Relaxed structures: Pm-3m FeRh(100) on Fm-3m MgO(100)

5 cells of FeRh(100) on 5 of MgO(100), with [01-2] along [01-3]; the film is strained by −0.9% and −0.9% in the plane and +0.9% along its normal. The learned potential PET-MAD placed the film on the substrate, for up to three pairs of terminations. DFT then relaxed up to 6 Å on each side of the interface, with the rest of the substrate held and the rest of the film rigid, and the same atoms of each slab alone.

The interface (20 Fe, 45 Mg, 45 O and 20 Rh atoms), relaxed in r2SCAN+rVV10:
130
Lattice="2.9591 5.9181 0 -5.9181 2.9591 0 0 0 43.2" pbc="T T F"
O -1.482 1.479 6.63
Mg -2.962 2.959 6.646
Mg -0.003 2.959 6.646
O -4.441 4.438 6.63
O -1.482 4.438 6.63
O 1.477 4.438 6.63
Mg -2.962 5.918 6.646
Mg -0.003 5.918 6.646
Mg 2.956 5.918 6.646
O -1.482 7.397 6.63
Mg -1.482 1.479 8.735
Mg -4.441 4.439 8.735
Mg -1.482 4.439 8.735
Mg 1.477 4.439 8.735
Mg -1.482 7.397 8.735
O -2.962 2.958 8.753
O -0.003 2.959 8.753
O -2.962 5.918 8.753
O -0.003 5.918 8.753
O 2.956 5.918 8.753
O -1.481 1.479 10.847
Mg -2.961 2.959 10.829
Mg -0.002 2.959 10.829
O -4.44 4.438 10.847
O -1.481 4.438 10.847
O 1.478 4.438 10.847
Mg -2.961 5.918 10.829
Mg -0.002 5.918 10.829
Mg 2.957 5.918 10.829
O -1.481 7.397 10.847
O 0 0 12.929
Mg -1.48 1.48 12.929
O -2.959 2.959 12.929
O 0 2.959 12.929
Mg -4.439 4.439 12.929
Mg -1.48 4.439 12.929
Mg 1.48 4.439 12.929
O -2.959 5.918 12.929
O 0 5.918 12.929
Mg -1.48 7.398 12.929
Mg 0 0 15.022
O -1.48 1.48 15.022
Mg -2.959 2.959 15.022
Mg 0 2.959 15.022
O -4.439 4.439 15.022
O -1.48 4.439 15.022
O 1.48 4.439 15.022
Mg -2.959 5.918 15.022
Mg 0 5.918 15.022
O -1.48 7.398 15.022
O 0 0 17.114
Mg -1.48 1.48 17.114
O -2.959 2.959 17.114
O 0 2.959 17.114
Mg -4.439 4.439 17.114
Mg -1.48 4.439 17.114
Mg 1.48 4.439 17.114
O -2.959 5.918 17.114
O 0 5.918 17.114
Mg -1.48 7.398 17.114
Mg 0 -0.001 19.216
O -1.48 1.48 19.217
Mg -2.959 2.959 19.217
Mg -0.001 2.959 19.216
O -4.438 4.438 19.212
O -1.48 4.437 19.218
O 1.481 4.439 19.218
Mg -2.959 5.918 19.216
Mg 0 5.918 19.216
O -1.481 7.398 19.217
Mg -1.489 1.475 21.323
O 0.004 2.947 21.319
O -5.907 2.965 21.323
O -2.968 2.966 21.324
Mg -4.439 4.441 21.302
Mg -1.468 4.442 21.323
Mg 1.474 4.446 21.323
O -2.967 5.912 21.32
O 0 5.922 21.306
Mg -1.478 7.385 21.323
O -1.501 1.483 23.426
Mg -0.011 2.943 23.426
Mg -2.953 2.98 23.417
O -1.456 4.434 23.409
O 1.48 4.458 23.402
Mg -2.977 5.924 23.426
O -1.487 7.373 23.433
Mg -2.941 8.864 23.417
O -4.439 4.441 23.469
Mg 0.004 5.918 23.467
Rh -4.392 4.548 25.803
Rh -1.95 6.431 25.941
Rh -2.534 2.135 25.979
Rh -0.301 4.034 25.956
Rh 2.064 5.707 25.989
Fe -2.353 4.296 27.232
Fe -4.097 6.592 27.234
Fe -0.483 1.899 27.255
Fe -4.66 2.542 27.251
Fe 0.044 6.046 27.344
Rh -2.598 2.217 28.838
Rh -0.245 3.969 28.837
Rh -4.381 4.571 28.829
Rh 2.139 5.744 28.842
Rh -2.027 6.352 28.834
Fe -0.539 1.901 30.315
Fe -4.67 2.496 30.314
Fe 1.827 3.684 30.314
Fe -2.308 4.282 30.313
Fe 0.057 6.051 30.311
Rh -2.606 2.203 31.838
Rh -0.239 3.979 31.838
Rh -4.382 4.571 31.838
Rh 2.128 5.754 31.838
Rh -2.014 6.346 31.838
Fe -0.535 1.907 33.344
Fe -4.678 2.499 33.344
Fe 1.832 3.683 33.344
Fe -2.31 4.275 33.344
Fe 0.057 6.05 33.344
Rh -2.606 2.203 34.851
Rh -0.239 3.979 34.851
Rh -4.382 4.571 34.851
Rh 2.128 5.754 34.851
Rh -2.014 6.346 34.851
Fe -0.535 1.907 36.357
Fe -4.678 2.499 36.357
Fe 1.832 3.683 36.357
Fe -2.31 4.275 36.357
Fe 0.057 6.05 36.357

The strained slab of Pm-3m FeRh(100) alone (20 Fe and 20 Rh atoms), relaxed in r2SCAN+rVV10:
40
Lattice="2.9591 5.9181 0 -5.9181 2.9591 0 0 0 24" pbc="T T F"
Rh -2.621 2.211 6.84
Rh -0.254 3.986 6.84
Rh -4.397 4.578 6.84
Rh 2.113 5.761 6.84
Rh -2.03 6.353 6.84
Fe -0.55 1.915 8.158
Fe -4.693 2.507 8.158
Fe 1.817 3.69 8.158
Fe -2.326 4.282 8.158
Fe 0.042 6.058 8.158
Rh -2.622 2.211 9.748
Rh -0.254 3.986 9.748
Rh -4.397 4.578 9.748
Rh 2.113 5.761 9.748
Rh -2.03 6.353 9.748
Fe -0.55 1.915 11.221
Fe -4.693 2.506 11.221
Fe 1.817 3.69 11.221
Fe -2.326 4.282 11.221
Fe 0.042 6.057 11.221
Rh -2.622 2.211 12.753
Rh -0.254 3.986 12.753
Rh -4.397 4.578 12.753
Rh 2.113 5.761 12.753
Rh -2.03 6.353 12.753
Fe -0.55 1.915 14.259
Fe -4.693 2.506 14.259
Fe 1.817 3.69 14.259
Fe -2.326 4.282 14.259
Fe 0.042 6.057 14.259
Rh -2.622 2.211 15.765
Rh -0.254 3.986 15.765
Rh -4.397 4.578 15.765
Rh 2.113 5.761 15.765
Rh -2.03 6.353 15.765
Fe -0.55 1.915 17.271
Fe -4.693 2.506 17.271
Fe 1.817 3.69 17.271
Fe -2.326 4.282 17.271
Fe 0.042 6.057 17.271

The interface (20 Fe, 45 Mg, 45 O and 20 Rh atoms), relaxed in r2SCAN+rVV10:
130
Lattice="2.9591 5.9181 0 -5.9181 2.9591 0 0 0 43.2" pbc="T T F"
O -1.482 1.479 6.631
Mg -2.962 2.959 6.647
Mg -0.003 2.959 6.647
O -4.441 4.438 6.631
O -1.482 4.438 6.631
O 1.477 4.438 6.631
Mg -2.962 5.918 6.647
Mg -0.003 5.918 6.647
Mg 2.956 5.918 6.647
O -1.482 7.397 6.631
Mg -1.482 1.479 8.735
Mg -4.441 4.439 8.735
Mg -1.482 4.439 8.735
Mg 1.477 4.439 8.735
Mg -1.482 7.397 8.735
O -2.962 2.958 8.754
O -0.003 2.959 8.754
O -2.962 5.918 8.754
O -0.003 5.918 8.754
O 2.956 5.918 8.754
O -1.481 1.479 10.847
Mg -2.961 2.959 10.83
Mg -0.002 2.959 10.83
O -4.44 4.438 10.847
O -1.481 4.438 10.847
O 1.478 4.438 10.847
Mg -2.961 5.918 10.83
Mg -0.002 5.918 10.83
Mg 2.957 5.918 10.83
O -1.481 7.397 10.847
O 0 0 12.93
Mg -1.48 1.48 12.93
O -2.959 2.959 12.93
O 0 2.959 12.93
Mg -4.439 4.439 12.93
Mg -1.48 4.439 12.93
Mg 1.48 4.439 12.93
O -2.959 5.918 12.93
O 0 5.918 12.93
Mg -1.48 7.398 12.93
Mg 0 0 15.022
O -1.48 1.48 15.022
Mg -2.959 2.959 15.022
Mg 0 2.959 15.022
O -4.439 4.439 15.022
O -1.48 4.439 15.022
O 1.48 4.439 15.022
Mg -2.959 5.918 15.022
Mg 0 5.918 15.022
O -1.48 7.398 15.022
O 0 0 17.114
Mg -1.48 1.48 17.114
O -2.959 2.959 17.114
O 0 2.959 17.114
Mg -4.439 4.439 17.114
Mg -1.48 4.439 17.114
Mg 1.48 4.439 17.114
O -2.959 5.918 17.114
O 0 5.918 17.114
Mg -1.48 7.398 17.114
Mg 0 0 19.215
O -1.478 1.482 19.216
Mg -2.959 2.959 19.214
Mg 0 2.959 19.215
O -4.439 4.439 19.209
O -1.479 4.437 19.216
O 1.482 4.438 19.215
Mg -2.959 5.918 19.214
Mg 0.001 5.918 19.214
O -1.482 7.398 19.217
Mg -1.487 1.477 21.32
O 0.011 2.943 21.323
O -5.905 2.972 21.322
O -2.967 2.974 21.316
Mg -4.437 4.438 21.295
Mg -1.472 4.445 21.319
Mg 1.476 4.445 21.319
O -2.976 5.909 21.317
O 0.005 5.918 21.295
Mg -1.475 7.389 21.319
O -1.499 1.483 23.419
Mg -2.94 2.958 23.41
Mg -0.02 2.961 23.421
O -1.466 4.447 23.395
O 1.481 4.452 23.41
Mg -2.957 5.943 23.416
Mg 0.003 5.912 23.44
O -1.475 7.379 23.392
Mg -2.959 8.86 23.415
O -4.431 4.43 23.56
Fe -4.41 4.373 25.68
Fe -2.527 2.02 26.025
Fe -0.128 3.692 26.123
Fe 2.27 5.482 26.092
Fe -1.976 6.038 26.058
Rh -0.429 1.635 27.498
Rh -2.267 4.014 27.488
Rh 0.145 5.816 27.5
Rh -3.996 6.34 27.507
Rh -1.615 8.185 27.475
Fe -2.511 1.941 29.01
Fe -0.172 3.732 28.994
Fe -4.303 4.302 29.006
Fe 2.207 5.478 29
Fe -1.918 6.103 29.004
Rh -0.452 1.649 30.51
Rh -2.229 4.018 30.511
Rh 0.14 5.79 30.513
Rh -4.003 6.38 30.51
Rh -1.636 8.159 30.511
Fe -2.524 1.944 32.029
Fe -0.157 3.719 32.029
Fe -4.299 4.311 32.029
Fe 2.211 5.495 32.029
Fe -1.932 6.087 32.029
Rh -0.452 1.648 33.535
Rh -2.228 4.015 33.535
Rh 0.139 5.791 33.535
Rh -4.003 6.382 33.535
Rh -1.636 8.158 33.535
Fe -2.524 1.944 35.041
Fe -0.157 3.719 35.041
Fe -4.299 4.311 35.041
Fe 2.211 5.495 35.041
Fe -1.932 6.087 35.041
Rh -0.452 1.648 36.547
Rh -2.228 4.015 36.547
Rh 0.139 5.791 36.547
Rh -4.003 6.382 36.547
Rh -1.636 8.158 36.547

The strained slab of Pm-3m FeRh(100) alone (20 Fe and 20 Rh atoms), relaxed in r2SCAN+rVV10:
40
Lattice="2.9591 5.9181 0 -5.9181 2.9591 0 0 0 24" pbc="T T F"
Fe -2.667 1.847 6.687
Fe -4.359 4.099 6.724
Fe 2.249 5.611 6.733
Fe -1.79 5.995 6.739
Fe -0.334 3.72 6.75
Rh -4.028 6.327 8.147
Rh -0.498 1.629 8.218
Rh -2.292 3.943 8.215
Rh 0.151 5.736 8.228
Rh -1.663 8.081 8.226
Fe -2.556 1.888 9.743
Fe -0.172 3.678 9.723
Fe -4.353 4.277 9.717
Fe 2.194 5.423 9.727
Fe -1.978 6.011 9.714
Rh -0.485 1.595 11.235
Rh -2.263 3.962 11.232
Rh 0.107 5.733 11.233
Rh -4.035 6.327 11.237
Rh -1.669 8.101 11.233
Fe -2.557 1.887 12.753
Fe -0.189 3.663 12.753
Fe -4.332 4.255 12.753
Fe 2.178 5.438 12.753
Fe -1.965 6.03 12.753
Rh -0.485 1.591 14.259
Rh -2.261 3.959 14.259
Rh 0.106 5.734 14.259
Rh -4.036 6.326 14.259
Rh -1.669 8.101 14.259
Fe -2.557 1.887 15.765
Fe -0.189 3.663 15.765
Fe -4.332 4.255 15.765
Fe 2.178 5.438 15.765
Fe -1.965 6.03 15.765
Rh -0.485 1.591 17.271
Rh -2.261 3.959 17.271
Rh 0.106 5.734 17.271
Rh -4.036 6.326 17.271
Rh -1.669 8.101 17.271
